Relaxed structures: amorphous SiO2/HfO2 with an oxide layer of 75% V and 25% Ga

Each slab has the added oxide between SiO2 below and HfO2 above. Learned potentials melted, quenched and relaxed it. DFT then relaxed only its middle, for up to 12 steps.

A slab (Ga2Hf24O114Si24V6), relaxed in r2SCAN:
170
Lattice="10.5 0 0 0 10.5 0 0 0 30" pbc="T T F"
O 5.556 5.339 5.434
O 2.915 6.08 5.461
O 3.831 10.454 5.474
O 4.749 7.971 5.555
O 6.627 9.704 5.578
O 1.243 9.675 5.709
Si 4.431 6.442 5.94
O 7.293 3.114 5.987
O 9.223 9.119 5.977
Si 5.069 9.499 6.014
O 1.045 4.351 6.095
O 0.517 7.113 6.093
Si 2.395 0.167 6.272
O 1.891 1.73 6.327
O 9.864 2.401 6.398
Si 6.113 4.17 6.433
Si 1.555 5.878 6.351
Si 0.204 8.68 6.485
Si 7.862 9.688 6.655
Si 0.844 2.901 6.832
O 4.822 3.277 6.905
Si 8.362 2.306 6.964
O 8.015 0.734 7.143
O 4.457 6.346 7.554
O 5.171 9.845 7.613
O 6.718 4.893 7.772
O 2.683 10.059 7.759
O 1.917 5.953 7.932
O 7.599 8.615 7.87
O 0.293 8.938 8.092
O 8.348 3.036 8.435
O 0.941 3.118 8.445
Si 4.509 2.993 8.485
Si 3.371 5.82 8.617
Si 4.021 10.445 8.594
O 3.85 1.557 8.684
Si 7.117 3.914 9.015
O 3.652 4.265 9.034
O 5.892 2.908 9.316
Si 7.67 8.554 9.501
Si 0.251 8.718 9.679
O 3.645 6.777 9.874
O 3.992 9.81 10.026
Si 0.766 3.191 10.06
O 7.004 7.213 10.099
O 9.187 8.607 10.068
O 1.006 7.385 10.185
O 6.897 9.795 10.2
O 0.911 10.031 10.336
O 7.406 4.705 10.382
O 1.056 4.717 10.519
O 1.756 2.062 10.706
O 9.806 2.789 10.702
Si 6.882 6.019 11.181
Si 1.154 6.164 11.247
Si 1.371 0.639 11.413
Si 3.962 6.81 11.473
Si 4.042 9.876 11.631
O 7.923 1.152 11.668
O 5.335 5.954 11.683
Si 6.898 10.406 11.703
Si 9.318 1.899 11.974
O 4.177 8.32 12.024
O 5.345 0.25 12.064
O 2.564 6.209 12.057
O 2.684 0.08 12.185
O 10.448 6.403 12.271
O 0.066 0.918 12.36
O 7.833 6.136 12.492
O 7.358 9.34 12.84
O 8.954 2.834 13.254
Si 9.227 6.332 13.289
O 9.118 7.638 14.234
O 9.637 5.105 14.297
O 4.036 6.882 14.325
V 7.852 8.869 14.482
V 8.954 3.577 14.838
O 7.382 3.885 15.201
O 8.521 10.08 15.254
O 6.572 8.273 15.49
O 9.836 2.139 15.613
V 3.09 7.013 15.591
O 2.155 8.471 15.595
O 2.013 5.636 15.772
O 9.333 4.325 16.704
O 0.805 0.13 16.845
O 3.835 2.3 16.99
V 0.136 1.669 17.077
Hf 0.615 5.287 17.149
O 4.119 7.187 17.075
Ga 1.148 8.791 17.099
O 5.48 10.444 17.216
O 6.529 2.717 17.317
Hf 7.495 4.623 17.338
O 0.142 7.247 17.327
O 7.844 6.645 17.379
Hf 6.115 8.073 17.442
V 5.279 1.602 17.492
O 1.175 3.069 17.482
O 9.51 1.425 18.314
O 2.159 5.205 18.532
O 5.82 6.429 18.67
O 2.176 8.854 18.691
Hf 2.967 3.242 18.757
O 7.472 8.915 18.773
O 10.12 5.36 19.017
Hf 3.765 6.622 19.113
Hf 9 7.046 19.086
O 4.796 8.675 19.163
O 2.071 1.353 19.325
O 4.708 1.67 19.256
O 7.564 4.436 19.252
O 9.993 8.804 19.291
O 4.409 4.646 19.368
Hf 3.453 10.305 19.518
Hf 8.806 10.448 19.645
O 7.324 1.663 19.846
Hf 6.176 5.206 20.416
O 2.247 6.816 20.529
O 2.228 3.48 20.603
Hf 0.903 5.086 20.568
O 7.569 6.886 20.565
Hf 1.107 8.508 20.593
Hf 6.339 8.521 20.607
V 6 1.597 20.776
Ga 0.969 1.862 20.81
O 10.352 0.168 20.953
O 4.953 6.851 21.044
O 5.064 10.485 21.017
O 5.524 3.232 21.103
O 10.276 3.326 21.08
O 10.249 6.878 21.056
O 2.493 9.88 21.073
O 7.622 10.016 21.11
O 0.937 1.583 22.714
O 6.187 1.583 22.712
O 0.938 5.083 22.716
O 6.188 5.084 22.713
O 0.941 8.577 22.718
O 6.189 8.58 22.714
O 3.66 1.591 22.907
O 8.91 1.581 22.906
O 3.659 5.093 22.909
O 8.911 5.086 22.91
O 3.66 8.588 22.909
O 8.912 8.582 22.909
Hf 4.775 3.341 23.195
Hf 10.025 3.334 23.196
Hf 4.778 6.84 23.198
Hf 10.029 6.834 23.201
Hf 4.776 10.338 23.195
Hf 10.026 10.333 23.196
Hf 2.19 1.589 24.297
Hf 7.438 1.582 24.296
Hf 2.19 5.089 24.301
Hf 7.441 5.083 24.299
Hf 2.193 8.587 24.302
Hf 7.441 8.582 24.299
O 0.894 3.339 24.671
O 3.337 3.34 24.722
O 6.144 3.337 24.67
O 8.585 3.331 24.719
O 0.899 6.833 24.677
O 3.342 6.841 24.728
O 6.148 6.834 24.672
O 8.59 6.834 24.726
O 0.895 10.339 24.671
O 3.336 10.34 24.72
O 6.143 10.337 24.67
O 8.585 10.332 24.72

A slab (Ga2Hf24O114Si24V6), relaxed in r2SCAN:
170
Lattice="10.5 0 0 0 10.5 0 0 0 29" pbc="T T F"
O 7.792 6.409 5
O 9.318 0.576 5.114
O 5.131 6.697 5.108
O 0.735 9.336 5.138
O 4.4 3.028 5.191
O 6.5 4.325 5.153
O 9.634 3.344 5.284
O 7.236 1.981 5.439
O 1.735 3.892 5.375
O 2.828 7.731 5.397
O 10.344 5.91 5.491
Si 6.416 5.857 5.575
Si 8.843 1.992 5.774
Si 5.953 2.95 5.755
O 9.013 8.357 5.754
Si 0.259 4.372 5.895
Si 9.833 9.723 5.85
Si 9.035 6.769 5.956
Si 2.049 9.017 5.995
Si 3.193 3.701 6.104
O 2.794 10.474 6.103
Si 3.943 6.858 6.211
O 3.531 5.275 6.585
O 3.059 2.506 7.226
O 6.294 5.914 7.204
O 9.304 1.963 7.343
O 5.747 2.725 7.344
O 4.352 7.884 7.447
Si 2.815 0.906 7.455
O 0.318 4.396 7.522
O 8.743 6.346 7.528
O 1.593 8.544 7.478
O 9.842 10.011 7.45
O 1.346 0.961 8.146
Si 10.226 0.905 8.177
O 3.918 0.04 8.341
Si 7.461 5.685 8.306
O 7.516 4.09 8.623
Si 4.198 8.948 8.695
Si 6.296 3.031 8.822
O 1.294 6.376 8.979
Si 1.52 7.978 8.985
Si 0.52 4.954 9.052
O 5.592 8.945 9.485
O 6.833 1.739 9.633
O 2.968 8.379 9.612
O 9.77 1.036 9.688
O 5.086 3.688 9.686
O 7.477 6.465 9.709
O 0.3 8.712 9.73
O 1.384 3.892 9.93
O 9.683 5.135 9.994
O 8.126 9.109 10.218
Si 6.584 9.03 10.744
Si 8.654 6.081 10.812
Si 9.614 8.82 10.816
Si 9.881 1.104 11.291
Si 6.89 1.474 11.252
Si 4.804 3.647 11.293
Si 1.649 3.298 11.418
O 9.455 7.336 11.457
O 6.38 10.448 11.544
O 0.72 1.964 11.647
O 3.269 3.161 11.566
O 6.26 7.738 11.693
O 8.43 1.685 11.776
O 5.106 5.163 11.835
O 10.002 10.053 11.811
O 5.858 2.556 11.912
O 7.724 5.484 12.001
Si 6.272 6.206 12.282
O 1.162 4.28 12.635
O 2.161 7.922 12.94
O 6.096 6.476 13.876
O 3.01 5.712 14.262
V 1.106 4.485 14.384
V 2.365 7.423 14.406
O 0.61 6.194 14.48
O 7.276 2.536 14.849
O 10.302 3.579 14.936
O 2.464 3.343 14.959
O 8.658 6.875 14.954
O 3.678 8.442 15.049
O 4.606 1.337 15.174
O 5.122 4.063 15.163
V 7.04 7.04 15.229
O 1.955 0.422 15.365
V 3.685 4.647 15.631
O 1.008 8.334 15.554
O 6.762 8.765 15.595
V 6.086 2.202 15.827
O 9.724 0.032 15.902
Hf 4.889 9.768 15.982
V 0.843 9.986 16.184
Ga 2.912 1.841 16.284
Hf 10.251 6.724 16.382
O 6.62 0.548 16.467
O 1.171 4.998 16.508
O 6.612 6.061 16.503
O 3.666 5.959 16.745
Ga 8.153 9.917 16.653
Hf 10.321 3.518 17.069
O 9.122 5.284 17.233
O 3.902 0.418 17.316
O 1.216 2.023 17.322
O 6.111 3.196 17.341
O 3.479 3.47 17.291
O 8.971 8.194 17.302
O 5.013 8.701 17.814
O 1.313 9.718 17.807
O 8.598 2.967 17.987
Hf 7.259 4.866 18.088
O 0.927 6.861 18.128
Hf 2.436 5.289 18.283
O 8.273 10.405 18.502
O 5.183 5.282 18.753
O 0.724 4.057 18.894
O 7.252 6.718 19.103
Hf 4.742 10.471 19.102
Hf 4.9 3.16 19.152
Hf 8.351 8.47 19.238
Hf 5.168 7.26 19.295
Hf 1.562 8.326 19.304
O 6.13 1.396 19.369
Hf 1.529 2.248 19.393
O 3.131 6.861 19.379
O 3.473 1.56 19.482
Hf 8.239 1.743 19.472
O 10.226 1.527 19.758
O 6.875 3.788 19.847
O 3.091 4.019 19.852
O 10.206 8.895 19.906
O 6.441 9.103 19.88
O 3.243 9.354 19.901
O 1.438 2.695 21.485
O 4.935 2.696 21.485
O 8.436 2.697 21.487
O 1.438 7.947 21.477
O 4.939 7.947 21.477
O 8.44 7.947 21.479
O 1.438 5.222 21.675
O 4.935 5.222 21.672
O 8.437 5.223 21.674
O 1.438 10.474 21.675
O 4.943 10.475 21.674
O 8.441 10.476 21.671
Hf 3.186 4.105 21.967
Hf 6.685 4.107 21.964
Hf 10.186 4.107 21.966
Hf 3.19 9.359 21.957
Hf 6.691 9.359 21.958
Hf 10.188 9.358 21.96
Hf 1.438 1.442 23.069
Hf 4.941 1.442 23.068
Hf 8.44 1.443 23.068
Hf 1.439 6.694 23.062
Hf 4.937 6.695 23.06
Hf 8.438 6.695 23.062
O 3.186 2.735 23.443
O 6.683 2.739 23.441
O 10.19 2.737 23.441
O 3.187 7.987 23.43
O 6.688 7.99 23.432
O 10.191 7.988 23.434
O 3.191 0.293 23.488
O 6.693 0.296 23.49
O 10.186 0.294 23.493
O 3.188 5.545 23.492
O 6.686 5.549 23.486
O 10.187 5.547 23.489

A slab (Ga2Hf24O114Si24V6), relaxed in r2SCAN:
170
Lattice="10.5 0 0 0 10.5 0 0 0 29" pbc="T T F"
O 3.676 7.601 5.043
O 3.082 10.198 5.176
O 2.122 2.226 5.339
O 2.661 4.949 5.333
O 5.307 5.463 5.258
O 0.123 4.007 5.534
O 5.762 9.239 5.549
Si 3.829 6.07 5.64
Si 4.127 9.036 5.722
O 0.396 0.261 5.767
O 7.866 4.524 5.791
O 7.292 7.121 5.783
O 8.358 9.813 5.846
Si 1.979 0.696 5.915
O 8.884 2.026 5.892
Si 1.704 3.715 5.896
Si 6.698 5.622 6.138
Si 9.169 3.607 6.216
Si 7.172 8.71 6.215
Si 9.377 0.523 6.345
O 3.804 6.419 7.222
O 4.008 9.13 7.338
O 2.336 0.606 7.51
O 1.901 3.538 7.498
O 6.119 5.39 7.69
O 9.402 3.874 7.802
O 7.287 8.563 7.849
O 9.405 0.626 7.972
O 8.967 6.445 8.085
Si 3.455 10.267 8.334
Si 4.685 5.792 8.414
Si 9.754 5.168 8.707
O 0.86 5.498 8.759
Si 8.414 7.812 8.76
O 4.608 0.813 8.856
Si 2.011 4.346 8.873
O 9.685 8.802 8.922
O 3.588 4.746 9.063
Si 9.517 10.346 9.347
O 5.109 6.807 9.59
O 2.83 9.488 9.608
O 1.472 3.391 10.072
O 8.153 0.181 10.173
O 0.263 0.24 10.278
O 9.357 5.038 10.294
O 7.984 7.576 10.281
Si 4.723 1.166 10.443
O 8.63 2.7 10.648
O 6.14 1.857 10.667
O 3.561 2.174 10.849
Si 7.659 1.486 10.995
Si 4.93 6.815 11.2
Si 3.245 9.319 11.171
Si 2.16 2.74 11.372
O 4.493 10.349 11.374
Si 8.929 4.048 11.507
O 4.43 5.366 11.645
O 3.762 7.862 11.579
Si 0.689 0.159 11.833
Si 7.762 7.728 11.864
O 6.288 7.099 11.988
O 1.907 9.611 12.043
O 1.274 1.634 12.158
O 7.649 4.565 12.334
O 7.53 9.23 12.39
O 2.472 3.866 12.456
O 7.778 1.269 12.61
O 10.058 3.679 12.651
O 9.059 7.233 12.767
O 9.929 10.242 12.765
Si 3.808 4.621 12.908
Si 8.339 10.364 13.171
O 4.975 3.588 13.42
Ga 6.754 4.466 13.875
O 3.391 5.55 14.141
V 10.367 3.113 14.329
O 6.016 6.137 14.285
V 9.977 7.358 14.348
O 0.907 6.568 14.472
O 10.181 1.473 14.84
O 7.976 10.259 14.759
O 1.345 3.657 14.909
O 5.565 8.835 15.077
O 4.941 1.072 15.166
Ga 4.998 2.86 15.157
O 10.152 8.838 15.213
O 9.275 3.95 15.272
O 8.91 6.409 15.321
O 6.668 3.545 15.432
V 5.526 7.193 15.495
Hf 2.431 5.175 15.786
Hf 6.243 0.043 16.078
Hf 9.548 0.066 16.202
O 3.67 3.54 16.299
O 4.004 6.786 16.377
O 6.793 7.047 16.582
V 9.337 5.307 16.683
O 7.906 1.144 16.817
O 0.46 5.248 16.782
O 0.552 0.81 17.471
O 5.532 1.435 17.799
O 5.973 9.393 17.837
O 8.75 4.045 17.884
O 2.659 5.544 17.86
O 8.995 6.518 17.933
O 8.797 9.355 17.885
Hf 3.943 2.719 18.216
O 5.665 3.911 18.223
O 2.556 8.365 18.177
Hf 7.315 2.488 18.334
O 1.853 3.126 18.312
V 3.594 7.024 18.328
Hf 7.36 7.793 18.374
O 5.36 6.936 18.619
V 0.5 2.011 18.766
O 9.245 1.732 19.013
O 3.534 0.822 19.102
Hf 5.421 10.392 19.479
Hf 2.156 9.833 19.636
O 7.107 0.978 19.746
Hf 1.85 4.875 19.669
Hf 9.101 5.148 19.688
Hf 8.944 10.279 19.7
Hf 5.633 5.181 19.757
O 0.351 6.095 19.778
O 7.387 6.28 19.832
O 3.481 6.279 19.938
O 1.063 1.114 19.997
O 3.847 3.688 20.045
O 0.176 3.597 20.088
O 7.33 3.746 20.132
O 7.346 8.974 20.103
O 0.244 9.188 20.087
O 3.929 9.039 20.198
O 2.062 4.857 21.786
O 5.564 4.859 21.788
O 9.053 4.858 21.79
O 2.059 10.105 21.782
O 5.56 10.108 21.776
O 9.05 10.107 21.779
O 2.064 2.328 21.975
O 5.561 2.331 21.98
O 9.059 2.331 21.978
O 2.063 7.578 21.978
O 5.565 7.577 21.981
O 9.062 7.577 21.978
Hf 0.312 3.444 22.267
Hf 3.813 3.444 22.269
Hf 7.31 3.448 22.272
Hf 0.311 8.692 22.263
Hf 3.815 8.692 22.262
Hf 7.312 8.693 22.262
Hf 2.062 0.855 23.365
Hf 5.56 0.853 23.365
Hf 9.058 0.857 23.364
Hf 2.063 6.107 23.37
Hf 5.564 6.106 23.375
Hf 9.061 6.108 23.374
O 0.313 4.81 23.742
O 3.812 4.81 23.744
O 0.304 10.06 23.735
O 3.814 10.058 23.735
O 7.307 10.061 23.736
O 0.313 2.001 23.787
O 3.809 2 23.794
O 7.31 2.002 23.794
O 7.309 4.811 23.752
O 0.312 7.253 23.792
O 3.813 7.252 23.792
O 7.315 7.255 23.797

A slab (Ga2Hf24O114Si24V6), relaxed in r2SCAN:
170
Lattice="10.5 0 0 0 10.5 0 0 0 30" pbc="T T F"
O 2.317 4.683 5.355
O 4.77 3.497 5.549
O 10.159 4.002 5.518
O 4.715 6.122 5.626
O 7.372 3.883 5.908
Si 3.841 4.795 5.948
O 1.594 2.268 6.129
Si 1.159 3.825 6.144
O 6.919 7.622 6.16
O 6.469 1.469 6.381
Si 6.066 3.047 6.432
O 2.811 0.039 6.502
Si 8.874 3.632 6.469
O 8.157 9.908 6.502
Si 5.41 7.195 6.636
O 4.389 8.449 6.704
O 8.982 2.022 6.763
O 9.612 7.793 6.916
Si 8.081 8.376 7.043
Si 7.846 0.887 7.059
Si 2.26 1.358 7.278
Si 3.17 9.232 7.395
O 3.602 4.779 7.547
O 1.856 8.238 7.561
O 1.033 4.197 7.731
O 8.996 4.578 7.792
O 5.712 3.369 8.004
Si 0.318 7.854 8.037
O 3.384 2.216 8.09
O 5.585 6.609 8.151
O 1.217 0.791 8.381
Si 4.162 3.597 8.489
O 7.768 0.681 8.644
Si 10.361 4.846 8.645
O 7.567 8.204 8.603
O 0.245 6.421 8.811
O 3.718 9.927 8.771
O 10.392 9.069 9.013
Si 6.718 6.985 9.28
Si 0.529 10.466 9.569
O 7.524 5.634 9.731
Si 8.3 1.297 10.029
O 7.92 2.89 10.148
O 3.834 3.749 10.059
O 9.93 4.422 10.146
O 9.885 0.93 10.194
Si 3.301 9.677 10.325
Si 8.321 4.424 10.478
O 6.131 7.656 10.623
O 1.754 10.108 10.592
O 3.538 8.129 10.739
O 7.502 0.517 11.166
O 4.362 10.434 11.274
Si 4.842 7.632 11.575
Si 3.951 3.437 11.659
O 5.504 3.641 11.95
O 4.572 6.119 12.007
O 8.057 4.752 12.105
O 10.104 6.595 12.15
O 3.473 2.01 12.306
O 2.88 4.372 12.48
Si 4.38 0.735 12.677
Si 7.423 0.833 12.743
O 5.081 8.357 13.001
O 5.87 1.176 13.08
O 8.139 2.216 13.141
Ga 6.842 3.478 13.11
Si 3.457 5.727 13.105
V 9.065 5.954 13.137
O 2.384 6.937 13.23
O 7.879 10.011 13.489
O 8.28 7.181 14.009
O 0.331 8.62 13.998
O 3.972 10.374 14.009
O 9.89 4.953 14.384
Si 4.686 8.946 14.458
O 4.155 5.541 14.563
V 1.696 7.783 14.625
Hf 9.023 9.125 14.73
O 6.328 4.023 14.76
O 3.406 8.303 15.301
O 6.003 8.682 15.377
O 9.721 0.258 15.534
Si 5.035 4.566 15.511
O 1.312 6.61 15.627
O 1.917 1.612 16.038
V 9.402 4.682 16.042
O 3.972 3.491 16.135
O 8.89 3.013 16.244
Ga 0.763 0.249 16.396
O 8.142 5.717 16.398
O 1.253 8.969 16.465
O 8.6 8.419 16.647
Hf 6.791 7.316 16.687
O 5.582 5.431 16.822
O 6.476 1.59 16.872
V 2.951 2.425 17.095
O 0.149 4.944 17.114
V 7.852 2.205 17.434
O 4.836 7.685 17.506
Hf 2.752 7.961 17.485
O 3.962 1.314 17.764
O 2.984 5.838 17.803
Hf 10.044 8.56 18.166
O 0.473 0.054 18.251
O 8.566 0.986 18.424
V 4.505 5.605 18.428
O 1.929 2.909 18.472
O 1.123 7.384 18.616
O 7.149 3.25 18.698
O 6.904 7.484 18.674
O 9.271 6.759 18.77
O 4.426 3.938 18.997
O 3.34 9.084 18.96
O 9.841 3.509 19.088
Hf 5.465 1.91 19.196
Hf 0.277 5.443 19.177
O 6.098 10.442 19.177
Hf 5.215 8.592 19.345
Hf 0.136 1.697 19.368
O 4.595 6.554 19.802
O 9.169 9.086 19.896
Hf 7.851 0.037 20.388
Hf 2.811 3.312 20.444
Hf 7.997 6.892 20.37
O 4.145 1.873 20.549
Hf 8.277 3.598 20.49
O 1.649 5.011 20.594
O 9.416 5.341 20.731
O 9.257 1.585 20.764
O 1.426 1.923 20.842
O 6.785 1.876 20.818
O 6.911 5.216 20.763
O 6.708 8.663 20.906
O 2.708 3.5 22.515
O 7.959 3.497 22.519
O 2.704 7.007 22.513
O 7.956 6.996 22.517
O 2.71 10.498 22.511
O 7.961 10.491 22.519
O 0.183 3.5 22.707
O 5.435 3.498 22.712
O 0.179 7 22.707
O 5.431 6.998 22.709
O 0.184 10.499 22.706
O 5.436 10.498 22.712
Hf 1.301 1.749 22.996
Hf 6.551 1.747 23.005
Hf 6.547 5.25 23.003
Hf 1.297 5.252 22.998
Hf 1.3 8.75 22.995
Hf 6.549 8.748 23.003
Hf 3.963 3.497 24.099
Hf 9.215 3.497 24.1
Hf 3.96 6.999 24.098
Hf 9.213 6.998 24.099
Hf 3.963 10.497 24.097
Hf 9.218 10.495 24.099
O 5.112 1.747 24.525
O 7.924 1.75 24.474
O 10.364 1.747 24.52
O 2.672 1.75 24.468
O 5.109 5.248 24.525
O 7.922 5.25 24.473
O 10.362 5.249 24.522
O 2.668 5.253 24.469
O 5.111 8.746 24.525
O 7.922 8.747 24.475
O 10.364 8.748 24.522
O 2.671 8.754 24.469

A slab (Ga2Hf24O114Si24V6), relaxed in r2SCAN:
170
Lattice="10.5 0 0 0 10.5 0 0 0 30" pbc="T T F"
O 1.498 8.148 5.38
O 4.139 8.991 5.51
O 9.318 9.075 5.482
O 6.758 9.815 5.749
O 3.448 6.298 5.8
Si 2.994 7.885 5.983
Si 0.307 8.926 6.171
O 0.81 10.486 6.274
Si 5.265 9.789 6.436
Si 8.231 9.89 6.408
O 5.073 0.924 6.61
O 8.931 0.849 6.8
O 4.364 3.748 6.84
O 0.397 2.699 7.052
Si 3.603 5.219 7.061
Si 0.012 1.104 7.163
Si 4.455 2.186 7.447
O 2.082 4.79 7.491
O 2.952 1.601 7.646
O 2.825 8.132 7.591
O 10.45 8.149 7.589
O 5.263 8.869 7.813
O 8.076 9.159 7.841
Si 1.056 3.74 8.161
O 4.382 6.175 8.168
O 8.307 6.559 8.26
Si 4.171 7.804 8.449
Si 9.045 8.014 8.419
O 0.596 0.721 8.661
O 5.297 2.321 8.846
Si 2.056 1.378 8.979
O 6.665 4.502 8.961
O 10.365 4.466 8.967
O 1.788 2.927 9.393
Si 7.603 5.731 9.499
Si 5.782 3.482 9.876
O 2.893 0.567 10.047
O 4.049 8.215 9.977
O 9.362 8.224 9.963
O 6.7 6.76 10.385
Si 9.971 4.196 10.537
O 4.448 4.064 10.647
O 8.599 5.046 10.583
O 9.849 2.63 11.005
O 6.738 2.973 11.122
O 9.419 0.03 11.229
Si 9.203 8.943 11.388
O 0.51 4.89 11.542
Si 3.84 8.388 11.561
Si 2.821 0.735 11.655
Si 10.157 1.297 11.914
Si 6.706 7.362 11.902
O 2.471 7.583 11.86
O 1.26 0.955 12.027
O 7.713 8.641 11.961
Si 3.937 3.624 12.148
O 3.611 9.905 12.123
O 3.628 2.031 12.158
O 5.184 7.812 12.265
O 10.333 8.257 12.303
Si 6.689 3.175 12.736
O 2.724 4.453 12.77
O 7.234 6.237 12.921
Si 1.243 7.779 12.902
Si 1.157 4.834 13.025
O 5.247 3.826 13.11
O 6.696 1.615 13.323
O 9.553 1.412 13.402
O 7.812 4.005 13.585
O 1.066 6.342 13.62
O 1.69 8.949 13.919
O 0.429 3.849 14.048
Si 7.442 5.542 14.403
Ga 9.744 2.664 14.665
V 6.917 1.121 14.954
O 6.326 6.855 15.005
O 8.816 5.955 15.199
O 4.204 8.751 15.18
O 7.515 9.975 15.356
O 8.02 2.191 15.586
O 5.425 1.168 15.743
O 6.725 4.603 15.719
Hf 2.243 9.092 15.737
V 5.126 7.543 15.948
O 1.265 7.391 16.148
O 0.299 9.989 16.059
O 0.097 2.075 16.303
O 4.042 6.397 16.469
O 2.986 3.09 16.612
O 2.485 0.479 16.66
Hf 9.973 6.386 16.741
O 0.647 4.869 16.985
V 7.534 9.385 16.991
V 0.745 0.714 17.066
O 8.951 8.458 17.084
O 6.101 8.449 17.227
Hf 4.162 1.723 17.295
V 6.82 4.174 17.357
Ga 2.395 6.82 17.514
O 5.806 2.896 17.623
O 3.107 8.509 17.873
O 8.437 3.648 17.997
Hf 1.879 3.717 18.06
O 7.658 0.121 18.168
O 6.287 5.438 18.344
O 8.684 6.41 18.423
O 2.83 5.454 18.646
O 0.66 7.188 18.575
O 0.21 10.099 18.603
O 1.139 1.887 18.722
O 4.338 0.265 18.774
O 3.609 2.739 19.205
Hf 9.537 8.39 19.202
V 9.238 3.613 19.545
O 0.288 4.357 19.518
O 7.567 8.464 19.716
Hf 3.85 8.885 19.679
O 5.183 7.346 19.866
Hf 7.261 6.423 19.951
Hf 0.57 0.705 20.238
O 6.318 1.839 20.231
O 9.346 2.03 20.214
Hf 7.4 0.181 20.259
Hf 4.078 5.721 20.345
Hf 4.447 1.42 20.433
Hf 0.963 6.231 20.367
O 2.624 7.417 20.497
O 8.528 4.644 20.639
O 9.7 7.155 20.721
O 2.418 10.293 20.702
O 5.572 9.955 20.83
O 9.395 10.004 20.764
O 5.819 4.942 20.852
O 2.35 4.759 20.96
O 0.569 0.758 22.475
O 4.053 0.751 22.47
O 7.573 0.753 22.474
O 0.57 6.008 22.47
O 4.07 6.003 22.473
O 7.551 6.006 22.475
O 0.564 3.484 22.672
O 4.063 3.474 22.656
O 7.558 3.48 22.662
O 0.569 8.73 22.662
O 4.067 8.727 22.664
O 7.57 8.73 22.672
Hf 2.316 4.598 22.953
Hf 5.809 4.6 22.957
Hf 9.311 4.595 22.955
Hf 2.317 9.848 22.955
Hf 5.816 9.841 22.954
Hf 9.32 9.849 22.961
Hf 0.565 2.012 24.059
Hf 4.061 2.011 24.051
Hf 7.561 2.014 24.053
Hf 0.568 7.264 24.053
Hf 4.066 7.26 24.057
Hf 7.565 7.259 24.059
O 2.312 0.72 24.431
O 5.811 0.72 24.417
O 9.318 0.721 24.432
O 2.318 5.97 24.425
O 5.811 5.968 24.435
O 9.313 5.97 24.421
O 2.318 3.162 24.482
O 5.808 3.16 24.482
O 9.307 3.161 24.481
O 2.316 8.412 24.483
O 5.815 8.41 24.484
O 9.321 8.41 24.484
